Relaxed structures from a DFT study of atomic Br adsorbed on bare Si(100), with buckled dimers (p(2×2))

They can include metastable forms and reference structures, such as a clean host or a free molecule. Learned potentials proposed many of the starting structures, and made any amorphous part.

A slab (BrH16Si56, net moment 1 μB), relaxed in r2SCAN+rVV10 with the first 32 atoms held:
73
Lattice="10.8715 0 0 0 10.8715 0 0 0 26" pbc="T T F"
H 0.814 0.797 5.007
H 6.227 0.815 5
H 1.92 1.904 5.007
H 7.338 1.927 5
H 3.515 3.532 5.007
H 8.969 3.509 5
H 4.622 4.638 5.007
H 10.08 4.62 5
H 6.25 6.233 5.007
H 0.791 6.251 5
H 7.356 7.339 5.007
H 1.903 7.362 5
H 3.533 8.945 5
H 8.951 8.968 5.007
H 4.644 10.056 5
H 10.057 10.074 5.007
Si 0 0 5.929
Si 5.436 0 5.929
Si 2.718 2.718 5.929
Si 8.154 2.718 5.929
Si 0 5.436 5.929
Si 5.436 5.436 5.929
Si 2.718 8.154 5.929
Si 8.154 8.154 5.929
Si 4.077 1.359 7.287
Si 9.513 1.359 7.287
Si 1.359 4.077 7.287
Si 6.795 4.077 7.287
Si 4.077 6.795 7.287
Si 9.513 6.795 7.287
Si 1.359 9.513 7.287
Si 6.795 9.513 7.287
Si 8.146 0.009 8.645
Si 5.479 2.675 8.639
Si 10.834 2.76 8.645
Si 8.163 5.427 8.645
Si 2.703 5.451 8.644
Si 0.047 8.107 8.641
Si 5.394 8.191 8.645
Si 2.727 10.863 8.645
Si 1.345 1.38 9.915
Si 4.096 4.058 9.896
Si 6.774 6.808 9.915
Si 9.537 9.488 9.901
Si 6.814 1.341 10.093
Si 9.499 4.103 10.091
Si 1.376 6.779 10.105
Si 4.051 9.526 10.091
Si 2.704 2.751 11.229
Si 5.402 5.449 11.23
Si 8.156 8.155 11.234
Si 10.869 10.869 11.233
Si 8.169 2.711 11.489
Si 10.866 5.437 11.512
Si 2.718 8.16 11.512
Si 5.443 10.856 11.489
Si 4.034 1.447 12.724
Si 6.707 4.121 12.725
Si 9.663 1.363 12.764
Si 1.383 3.954 12.75
Si 4.201 6.771 12.752
Si 9.52 6.954 12.773
Si 6.792 9.363 12.764
Si 1.201 9.507 12.773
Si 1.963 0.71 13.501
Si 7.443 6.194 13.496
Si 8.85 10.177 13.495
Si 4.864 3.29 13.907
Si 3.165 4.989 13.894
Si 0.434 2.312 14.197
Si 5.842 7.722 14.2
Si 10.421 8.606 14.229
Br 2.578 5.571 15.981
